Relaxed structures from a DFT study of the etch step (*NH)2(*O)Si(OH) + HF(g) + NH3(g) → (*NH)2(*O)SiF + H2O(g) + NH3(g) (HF replacing OH, with NH3 as the proton's relay) on amorphous Si2N2O with 1.7 NH2, 3.4 OH and 3.4 NH per nm²

They can include metastable forms, forms that only their symmetry keeps from distorting, and reference structures, such as a clean host or a free molecule. Many lattices were held, and may come from another functional. Learned potentials proposed many of the starting structures, and made any amorphous part.

A slab (1 F, 28 H, 39 N, 18 O and 35 Si atoms), relaxed in r2SCAN+rVV10 with the first 43 atoms held:
121
Lattice="10.922 0 0 0.0679 10.7905 0 0 0 27.5" pbc="T T F"
H 0.708 9.594 6
H 10.115 7.177 6.79
N 0.896 10.101 6.853
H 7.609 5.787 6.981
H 4.85 7.588 7.139
H 3.106 3.447 7.18
H 0.412 4.178 7.151
H 6.426 8.573 7.28
H 3.903 5.499 7.486
H 7.761 3.693 7.649
O 9.733 1.228 7.785
H 4.053 0.94 7.923
N 7.094 8.241 7.956
Si 10.594 10.637 7.956
N 2.712 3.195 8.079
Si 4.576 6.609 8.206
Si 7.427 6.565 8.23
Si 10.137 7.73 8.165
N 9.49 9.339 8.226
N 7.232 0.273 8.261
Si 1.631 9.395 8.302
H 3.095 9.39 8.338
N 7.762 3.069 8.437
Si 1.142 3.917 8.402
H 6.286 0.528 8.525
Si 8.35 1.501 8.583
N 0.922 7.84 8.628
Si 3.59 1.934 8.909
Si 7.85 9.495 8.861
N 6.018 6.035 9.082
N 8.939 6.819 9.06
N 0.775 10.541 9.269
N 3.588 7.161 9.469
O 0.424 2.97 9.571
N 1.164 5.246 9.554
Si 1.85 6.815 9.665
O 4.874 2.335 9.835
O 2.588 1.441 10.069
Si 8.107 3.356 10.133
N 8.503 1.684 10.305
N 9.365 4.446 10.44
Si 9.002 6.091 10.548
Si 0.161 4.258 10.594
Si 1.463 0.434 10.605
N 7.651 9.659 10.614
Si 6.164 5.468 10.731
N 6.682 3.829 10.961
Si 3.838 7.176 11.183
Si 7.759 0.542 11.255
Si 5.539 2.587 11.309
O 10.341 6.605 11.285
N 2.108 7.255 11.346
O 2.46 10.033 11.27
N 7.526 6.313 11.392
O 4.797 5.891 11.5
N 0.433 1.029 11.878
N 6.26 1.12 11.974
O 4.414 8.376 12.121
Si 1.816 8.778 12.067
N 0.145 9.103 12.073
O 4.565 3.397 12.321
N 0.436 4.008 12.306
Si 7.969 9.208 12.323
N 8.799 10.731 12.533
Si 10.443 7.63 12.553
Si 10.465 10.605 12.67
Si 0.832 2.408 12.857
Si 8.023 6.414 13.03
N 8.844 7.915 12.973
N 2.45 2.217 13.31
N 6.649 9.329 13.429
Si 5.939 0.176 13.451
Si 3.617 3.428 13.629
Si 4.009 8.96 13.643
Si 10.787 5.051 13.687
N 9.012 5.15 13.738
N 0.393 6.719 13.684
N 2.336 8.661 13.71
N 4.328 10.67 13.747
O 10.874 2.106 14.226
O 3.037 4.77 14.273
N 6.91 6.449 14.308
O 10.709 10.435 14.314
Si 3.261 1.122 14.368
O 6.634 1.01 14.691
Si 6.455 8.092 14.718
N 4.385 2.412 14.847
Si 1.44 7.602 14.761
O 6.775 3.744 14.905
N 4.784 8.188 14.938
Si 7.756 5.044 14.968
N 0.571 4.466 15.12
Si 0.355 0.859 15.176
Si 6.029 2.365 15.356
H 4.242 7.435 15.371
H 10.858 9.064 15.422
N 2.034 0.643 15.488
H 10.836 4.075 15.78
Si 2.094 4.957 15.803
N 2.41 6.663 15.82
O 0.548 8.45 15.858
O 7.325 8.53 16.04
H 2.268 10.569 16
H 3.611 3.29 16.07
H 7.823 7.809 16.44
H 9.593 0.913 16.641
N 8.349 5.2 16.555
O 10.555 0.989 16.65
O 3.024 3.835 16.657
H 9.268 5.591 16.723
H 2.187 7.013 16.749
N 6.296 2.209 17.046
H 8.09 4.521 17.255
H 6.167 1.281 17.427
F 1.229 5.13 17.397
H 2.165 2.937 17.578
H 5.855 2.888 17.653
H 0.68 2.032 17.775
N 1.331 2.691 18.229
H 0.925 3.643 18.285
H 1.63 2.347 19.133

A slab (1 F, 28 H, 39 N, 18 O and 35 Si atoms), relaxed in r2SCAN+rVV10 with the first 43 atoms held:
121
Lattice="10.922 0 0 0.0679 10.7905 0 0 0 27.5" pbc="T T F"
H 0.708 9.594 6
H 10.115 7.177 6.79
N 0.896 10.101 6.853
H 7.609 5.787 6.981
H 4.85 7.588 7.139
H 3.106 3.447 7.18
H 0.412 4.178 7.151
H 6.426 8.573 7.28
H 3.903 5.499 7.486
H 7.761 3.693 7.649
O 9.733 1.228 7.785
H 4.053 0.94 7.923
N 7.094 8.241 7.956
Si 10.594 10.637 7.956
N 2.712 3.195 8.079
Si 4.576 6.609 8.206
Si 7.427 6.565 8.23
Si 10.137 7.73 8.165
N 9.49 9.339 8.226
N 7.232 0.273 8.261
Si 1.631 9.395 8.302
H 3.095 9.39 8.338
N 7.762 3.069 8.437
Si 1.142 3.917 8.402
H 6.286 0.528 8.525
Si 8.35 1.501 8.583
N 0.922 7.84 8.628
Si 3.59 1.934 8.909
Si 7.85 9.495 8.861
N 6.018 6.035 9.082
N 8.939 6.819 9.06
N 0.775 10.541 9.269
N 3.588 7.161 9.469
O 0.424 2.97 9.571
N 1.164 5.246 9.554
Si 1.85 6.815 9.665
O 4.874 2.335 9.835
O 2.588 1.441 10.069
Si 8.107 3.356 10.133
N 8.503 1.684 10.305
N 9.365 4.446 10.44
Si 9.002 6.091 10.548
Si 0.161 4.258 10.594
Si 1.461 0.437 10.607
N 7.649 9.658 10.612
Si 6.161 5.463 10.726
N 6.685 3.827 10.955
Si 3.834 7.175 11.188
Si 7.762 0.537 11.254
Si 5.562 2.568 11.294
O 10.34 6.601 11.291
N 2.103 7.251 11.35
O 2.454 10.03 11.266
N 7.521 6.311 11.376
O 4.794 5.888 11.497
N 0.444 1.041 11.891
N 6.261 1.107 11.964
Si 1.808 8.778 12.066
N 0.136 9.107 12.068
O 4.387 8.366 12.151
O 4.588 3.378 12.299
N 0.424 4.018 12.325
Si 7.953 9.211 12.325
Si 10.416 7.644 12.546
N 8.8 10.728 12.531
Si 10.466 10.612 12.675
Si 0.847 2.415 12.874
Si 7.986 6.412 13.02
N 8.819 7.91 12.965
N 2.459 2.244 13.361
N 6.629 9.327 13.422
Si 5.925 0.175 13.453
Si 3.713 3.358 13.635
Si 10.721 5.08 13.687
N 8.973 5.158 13.741
N 0.356 6.745 13.702
N 2.308 8.679 13.72
Si 3.988 8.975 13.669
N 4.309 10.683 13.751
O 3.227 4.804 14.199
O 10.916 2.139 14.273
N 6.835 6.438 14.255
O 10.73 10.46 14.301
Si 3.267 1.13 14.436
O 6.641 0.993 14.68
Si 6.451 8.089 14.719
Si 1.356 7.692 14.769
N 4.419 2.398 14.872
O 6.798 3.724 14.868
Si 7.703 5.077 14.989
N 4.781 8.232 14.97
N 0.572 4.563 15.142
Si 0.345 0.857 15.231
Si 6.066 2.352 15.376
H 0.343 3.622 15.435
Si 2.181 5.039 15.444
N 2.028 0.659 15.526
H 4.269 7.526 15.491
H 10.742 9.08 15.54
N 2.316 6.687 15.79
O 0.489 8.484 15.906
H 4.97 5.335 15.995
O 7.391 8.463 16.002
H 2.292 10.705 16.187
H 7.846 7.689 16.37
N 8.407 5.408 16.501
H 9.548 0.917 16.639
H 9.409 5.29 16.583
O 10.512 0.952 16.661
F 2.653 4.2 16.718
O 5.483 5.565 16.779
H 2.133 6.923 16.76
N 6.409 2.176 17.034
H 7.914 5.152 17.342
H 6.279 1.265 17.452
H 5.11 5.021 17.508
H 6.147 2.915 17.672
H 3.861 3.292 18.446
N 4.406 3.99 18.944
H 3.735 4.653 19.319
H 4.841 3.533 19.739

A slab (1 F, 28 H, 39 N, 18 O and 35 Si atoms), relaxed in r2SCAN+rVV10 with the first 43 atoms held:
121
Lattice="10.922 0 0 0.0679 10.7905 0 0 0 27.5" pbc="T T F"
H 0.708 9.594 6
H 10.115 7.177 6.79
N 0.896 10.101 6.853
H 7.609 5.787 6.981
H 4.85 7.588 7.139
H 3.106 3.447 7.18
H 0.412 4.178 7.151
H 6.426 8.573 7.28
H 3.903 5.499 7.486
H 7.761 3.693 7.649
O 9.733 1.228 7.785
H 4.053 0.94 7.923
N 7.094 8.241 7.956
Si 10.594 10.637 7.956
N 2.712 3.195 8.079
Si 4.576 6.609 8.206
Si 7.427 6.565 8.23
Si 10.137 7.73 8.165
N 9.49 9.339 8.226
N 7.232 0.273 8.261
Si 1.631 9.395 8.302
H 3.095 9.39 8.338
N 7.762 3.069 8.437
Si 1.142 3.917 8.402
H 6.286 0.528 8.525
Si 8.35 1.501 8.583
N 0.922 7.84 8.628
Si 3.59 1.934 8.909
Si 7.85 9.495 8.861
N 6.018 6.035 9.082
N 8.939 6.819 9.06
N 0.775 10.541 9.269
N 3.588 7.161 9.469
O 0.424 2.97 9.571
N 1.164 5.246 9.554
Si 1.85 6.815 9.665
O 4.874 2.335 9.835
O 2.588 1.441 10.069
Si 8.107 3.356 10.133
N 8.503 1.684 10.305
N 9.365 4.446 10.44
Si 9.002 6.091 10.548
Si 0.161 4.258 10.594
Si 1.456 0.443 10.607
N 7.651 9.653 10.616
Si 6.161 5.465 10.728
N 6.686 3.827 10.954
Si 3.834 7.182 11.187
Si 7.764 0.534 11.253
Si 5.569 2.562 11.29
O 10.336 6.61 11.288
N 2.102 7.258 11.347
O 2.448 10.035 11.265
N 7.523 6.307 11.383
O 4.796 5.896 11.5
N 0.436 1.045 11.889
N 6.262 1.1 11.959
O 4.391 8.386 12.135
Si 1.797 8.783 12.059
N 0.126 9.111 12.073
O 4.607 3.363 12.306
N 0.424 4.023 12.322
Si 7.953 9.213 12.336
Si 10.414 7.643 12.549
N 8.796 10.731 12.537
Si 10.463 10.62 12.682
Si 0.84 2.423 12.87
Si 7.992 6.406 13.026
N 8.817 7.91 12.977
N 2.457 2.245 13.34
Si 5.926 0.194 13.462
N 6.638 9.341 13.451
Si 3.696 3.38 13.614
Si 3.976 8.997 13.648
Si 10.747 5.075 13.707
N 0.361 6.745 13.697
N 2.301 8.693 13.708
N 8.984 5.155 13.757
N 4.309 10.701 13.76
O 3.193 4.839 14.099
O 10.902 2.16 14.262
N 6.848 6.441 14.266
O 10.718 10.482 14.312
Si 3.25 1.146 14.432
O 6.611 1.053 14.674
Si 6.417 8.076 14.714
Si 1.365 7.69 14.761
N 4.373 2.438 14.905
N 4.746 8.212 14.937
O 6.748 3.783 14.992
Si 7.732 5.082 15.008
Si 0.328 0.891 15.235
N 0.62 4.577 15.154
Si 6.028 2.377 15.436
Si 2.255 5.034 15.448
H 4.188 7.476 15.369
N 2.012 0.689 15.524
H 0.346 3.686 15.543
H 10.786 9.121 15.504
N 2.341 6.703 15.779
O 0.486 8.483 15.887
O 7.206 8.382 16.121
H 2.281 10.777 16.229
H 7.843 7.692 16.366
H 3.39 3.439 16.48
N 8.374 5.424 16.536
H 9.378 5.536 16.603
H 9.546 0.982 16.676
O 10.51 0.991 16.667
O 2.887 4.238 16.722
H 2.104 6.919 16.744
N 6.316 2.163 17.079
H 7.972 5.029 17.384
H 4.373 5.821 17.388
H 5.527 7.02 17.408
H 6.173 1.27 17.525
H 6.391 2.93 17.74
N 5.087 6.28 17.953
H 6.006 5.303 18.394
F 6.684 4.556 18.678
H 4.621 6.716 18.741

A slab (1 F, 28 H, 39 N, 18 O and 35 Si atoms), relaxed in r2SCAN+rVV10 with the first 43 atoms held:
121
Lattice="10.922 0 0 0.0679 10.7905 0 0 0 27.5" pbc="T T F"
H 0.708 9.594 6
H 10.115 7.177 6.79
N 0.896 10.101 6.853
H 7.609 5.787 6.981
H 4.85 7.588 7.139
H 3.106 3.447 7.18
H 0.412 4.178 7.151
H 6.426 8.573 7.28
H 3.903 5.499 7.486
H 7.761 3.693 7.649
O 9.733 1.228 7.785
H 4.053 0.94 7.923
N 7.094 8.241 7.956
Si 10.594 10.637 7.956
N 2.712 3.195 8.079
Si 4.576 6.609 8.206
Si 7.427 6.565 8.23
Si 10.137 7.73 8.165
N 9.49 9.339 8.226
N 7.232 0.273 8.261
Si 1.631 9.395 8.302
H 3.095 9.39 8.338
N 7.762 3.069 8.437
Si 1.142 3.917 8.402
H 6.286 0.528 8.525
Si 8.35 1.501 8.583
N 0.922 7.84 8.628
Si 3.59 1.934 8.909
Si 7.85 9.495 8.861
N 6.018 6.035 9.082
N 8.939 6.819 9.06
N 0.775 10.541 9.269
N 3.588 7.161 9.469
O 0.424 2.97 9.571
N 1.164 5.246 9.554
Si 1.85 6.815 9.665
O 4.874 2.335 9.835
O 2.588 1.441 10.069
Si 8.107 3.356 10.133
N 8.503 1.684 10.305
N 9.365 4.446 10.44
Si 9.002 6.091 10.548
Si 0.161 4.258 10.594
Si 1.458 0.44 10.608
N 7.652 9.655 10.613
Si 6.16 5.463 10.726
N 6.686 3.827 10.953
Si 3.835 7.175 11.187
Si 7.766 0.535 11.25
Si 5.57 2.561 11.291
O 10.339 6.601 11.292
N 2.103 7.253 11.349
O 2.452 10.034 11.269
N 7.518 6.311 11.376
O 4.791 5.884 11.497
N 0.437 1.042 11.89
N 6.265 1.1 11.954
O 4.394 8.374 12.137
Si 1.802 8.779 12.062
N 0.132 9.107 12.056
O 4.614 3.352 12.323
N 0.417 4.015 12.327
Si 7.957 9.217 12.33
Si 10.415 7.646 12.544
N 8.801 10.732 12.532
Si 10.467 10.61 12.675
Si 0.836 2.413 12.878
Si 7.986 6.415 13.018
N 8.818 7.913 12.964
N 2.455 2.233 13.344
N 6.641 9.347 13.439
Si 5.933 0.196 13.457
Si 3.692 3.363 13.623
Si 10.726 5.085 13.694
N 8.971 5.161 13.735
N 0.353 6.752 13.703
N 2.307 8.681 13.714
Si 3.986 8.982 13.653
N 4.318 10.689 13.75
O 3.189 4.812 14.128
O 10.917 2.132 14.288
N 6.848 6.452 14.267
O 10.735 10.446 14.296
Si 3.253 1.122 14.421
O 6.609 1.064 14.667
Si 6.44 8.102 14.714
Si 1.369 7.679 14.77
N 4.362 2.424 14.92
N 4.764 8.211 14.946
O 6.82 3.739 14.978
Si 7.718 5.094 14.998
N 0.576 4.575 15.144
Si 0.336 0.84 15.235
Si 6.016 2.385 15.427
H 0.322 3.644 15.441
Si 2.212 5.008 15.445
H 4.241 7.451 15.377
N 2.029 0.624 15.506
H 10.746 9.059 15.574
N 2.336 6.668 15.775
O 0.512 8.472 15.92
O 7.337 8.487 16.025
H 2.292 10.62 16.108
H 3.404 3.452 16.481
H 7.61 7.716 16.542
N 8.279 5.443 16.567
H 9.168 5.935 16.57
O 10.553 0.893 16.68
O 2.705 4.094 16.715
H 2.195 6.912 16.75
H 9.789 1.48 16.863
N 6.144 2.304 17.12
H 8.374 4.638 17.183
H 7.064 2.501 17.505
H 5.772 1.478 17.571
F 9.167 2.887 17.661
H 1.221 3.451 17.832
H 10.271 3.029 18.05
H 0.754 1.991 18.417
N 0.535 2.984 18.44
H 0.652 3.331 19.385

A slab (1 F, 28 H, 39 N, 18 O and 35 Si atoms), relaxed in r2SCAN+rVV10 with the first 43 atoms held:
121
Lattice="10.922 0 0 0.0679 10.7905 0 0 0 27.5" pbc="T T F"
H 0.708 9.594 6
H 10.115 7.177 6.79
N 0.896 10.101 6.853
H 7.609 5.787 6.981
H 4.85 7.588 7.139
H 3.106 3.447 7.18
H 0.412 4.178 7.151
H 6.426 8.573 7.28
H 3.903 5.499 7.486
H 7.761 3.693 7.649
O 9.733 1.228 7.785
H 4.053 0.94 7.923
N 7.094 8.241 7.956
Si 10.594 10.637 7.956
N 2.712 3.195 8.079
Si 4.576 6.609 8.206
Si 7.427 6.565 8.23
Si 10.137 7.73 8.165
N 9.49 9.339 8.226
N 7.232 0.273 8.261
Si 1.631 9.395 8.302
H 3.095 9.39 8.338
N 7.762 3.069 8.437
Si 1.142 3.917 8.402
H 6.286 0.528 8.525
Si 8.35 1.501 8.583
N 0.922 7.84 8.628
Si 3.59 1.934 8.909
Si 7.85 9.495 8.861
N 6.018 6.035 9.082
N 8.939 6.819 9.06
N 0.775 10.541 9.269
N 3.588 7.161 9.469
O 0.424 2.97 9.571
N 1.164 5.246 9.554
Si 1.85 6.815 9.665
O 4.874 2.335 9.835
O 2.588 1.441 10.069
Si 8.107 3.356 10.133
N 8.503 1.684 10.305
N 9.365 4.446 10.44
Si 9.002 6.091 10.548
Si 0.161 4.258 10.594
Si 1.46 0.438 10.608
N 7.649 9.655 10.613
Si 6.163 5.466 10.73
N 6.687 3.827 10.954
Si 3.835 7.177 11.189
Si 7.763 0.535 11.251
Si 5.569 2.564 11.288
O 10.338 6.608 11.287
N 2.104 7.255 11.348
O 2.453 10.034 11.273
N 7.523 6.308 11.391
O 4.795 5.888 11.498
N 0.435 1.041 11.885
N 6.263 1.104 11.962
O 4.394 8.374 12.143
Si 1.808 8.778 12.07
N 0.137 9.108 12.069
O 4.6 3.357 12.301
N 0.418 4.02 12.317
Si 7.955 9.212 12.328
Si 10.422 7.641 12.548
N 8.797 10.731 12.531
Si 10.463 10.611 12.67
Si 0.83 2.422 12.864
Si 7.999 6.415 13.036
N 8.824 7.916 12.969
N 2.447 2.241 13.334
N 6.634 9.343 13.432
Si 5.923 0.187 13.454
Si 3.68 3.383 13.6
Si 10.743 5.075 13.705
N 0.361 6.743 13.699
N 2.312 8.672 13.721
Si 3.987 8.977 13.663
N 8.983 5.156 13.76
N 4.307 10.692 13.758
O 3.196 4.839 14.101
O 10.893 2.142 14.256
N 6.877 6.462 14.3
O 10.71 10.462 14.303
Si 3.24 1.135 14.415
O 6.607 1.04 14.681
Si 6.449 8.106 14.725
Si 1.372 7.667 14.78
N 4.356 2.435 14.896
O 6.728 3.77 14.909
Si 7.722 5.066 15.004
N 4.776 8.219 14.957
N 0.627 4.55 15.121
Si 0.325 0.869 15.212
Si 6.013 2.383 15.385
H 4.241 7.497 15.439
N 2.006 0.673 15.518
H 0.311 3.692 15.543
Si 2.246 5.015 15.451
H 10.767 9.082 15.491
N 2.331 6.674 15.809
O 0.5 8.492 15.889
O 7.343 8.541 16.025
H 2.263 10.692 16.152
H 3.421 3.384 16.312
H 7.774 7.81 16.485
H 9.522 0.832 16.607
O 10.475 0.978 16.643
N 8.265 5.238 16.591
O 2.84 4.092 16.666
H 9.195 5.576 16.837
H 2.025 6.85 16.766
N 6.311 2.199 17.057
H 7.952 4.57 17.281
H 6.222 1.269 17.444
H 5.95 2.881 17.708
H 0.09 2.573 18.018
H 1.525 3.369 18.035
F 10.778 5.697 17.996
H 0.097 4.729 18.19
N 0.592 3.347 18.448
H 0.684 3.146 19.437

A slab (1 F, 28 H, 39 N, 18 O and 35 Si atoms), relaxed in r2SCAN+rVV10 with the first 43 atoms held:
121
Lattice="10.922 0 0 0.0679 10.7905 0 0 0 27.5" pbc="T T F"
H 0.708 9.594 6
H 10.115 7.177 6.79
N 0.896 10.101 6.853
H 7.609 5.787 6.981
H 4.85 7.588 7.139
H 3.106 3.447 7.18
H 0.412 4.178 7.151
H 6.426 8.573 7.28
H 3.903 5.499 7.486
H 7.761 3.693 7.649
O 9.733 1.228 7.785
H 4.053 0.94 7.923
N 7.094 8.241 7.956
Si 10.594 10.637 7.956
N 2.712 3.195 8.079
Si 4.576 6.609 8.206
Si 7.427 6.565 8.23
Si 10.137 7.73 8.165
N 9.49 9.339 8.226
N 7.232 0.273 8.261
Si 1.631 9.395 8.302
H 3.095 9.39 8.338
N 7.762 3.069 8.437
Si 1.142 3.917 8.402
H 6.286 0.528 8.525
Si 8.35 1.501 8.583
N 0.922 7.84 8.628
Si 3.59 1.934 8.909
Si 7.85 9.495 8.861
N 6.018 6.035 9.082
N 8.939 6.819 9.06
N 0.775 10.541 9.269
N 3.588 7.161 9.469
O 0.424 2.97 9.571
N 1.164 5.246 9.554
Si 1.85 6.815 9.665
O 4.874 2.335 9.835
O 2.588 1.441 10.069
Si 8.107 3.356 10.133
N 8.503 1.684 10.305
N 9.365 4.446 10.44
Si 9.002 6.091 10.548
Si 0.161 4.258 10.594
Si 1.46 0.438 10.608
N 7.65 9.655 10.612
Si 6.163 5.466 10.73
N 6.687 3.827 10.954
Si 3.835 7.177 11.189
Si 7.763 0.534 11.25
Si 5.569 2.563 11.288
O 10.338 6.608 11.288
N 2.104 7.255 11.348
O 2.453 10.034 11.274
N 7.523 6.307 11.391
O 4.795 5.888 11.499
N 0.435 1.041 11.885
N 6.263 1.103 11.96
O 4.394 8.374 12.143
Si 1.808 8.778 12.071
N 0.137 9.108 12.071
O 4.602 3.358 12.302
N 0.419 4.021 12.317
Si 7.955 9.212 12.328
Si 10.422 7.641 12.549
N 8.797 10.73 12.531
Si 10.463 10.612 12.671
Si 0.831 2.422 12.864
Si 7.999 6.414 13.037
N 8.824 7.915 12.97
N 2.448 2.242 13.333
N 6.634 9.343 13.432
Si 5.923 0.187 13.453
Si 3.681 3.383 13.601
Si 10.744 5.075 13.705
N 0.362 6.743 13.699
N 2.312 8.672 13.722
Si 3.988 8.977 13.663
N 8.983 5.155 13.762
N 4.307 10.692 13.758
O 3.195 4.839 14.101
O 10.894 2.144 14.256
N 6.877 6.461 14.3
O 10.71 10.464 14.304
Si 3.241 1.135 14.415
O 6.608 1.042 14.678
Si 6.449 8.106 14.725
Si 1.372 7.668 14.781
N 4.357 2.436 14.897
O 6.729 3.771 14.919
Si 7.723 5.068 15.007
N 4.776 8.219 14.957
N 0.627 4.55 15.121
Si 0.325 0.871 15.213
Si 6.014 2.381 15.387
H 4.242 7.496 15.437
N 2.006 0.674 15.518
H 0.308 3.697 15.549
Si 2.246 5.015 15.452
H 10.766 9.082 15.491
N 2.331 6.675 15.809
O 0.5 8.493 15.889
O 7.345 8.541 16.024
H 2.263 10.692 16.15
H 3.423 3.386 16.312
H 7.773 7.809 16.484
H 9.523 0.845 16.61
O 10.478 0.983 16.644
N 8.272 5.246 16.592
O 2.843 4.094 16.667
H 9.207 5.571 16.835
H 2.031 6.852 16.767
N 6.308 2.185 17.057
H 7.944 4.596 17.292
H 6.222 1.251 17.436
H 5.95 2.861 17.716
H 0.116 2.556 18.015
H 1.546 3.362 18.048
F 10.777 5.676 18.011
H 0.105 4.71 18.201
N 0.61 3.331 18.454
H 0.696 3.124 19.443
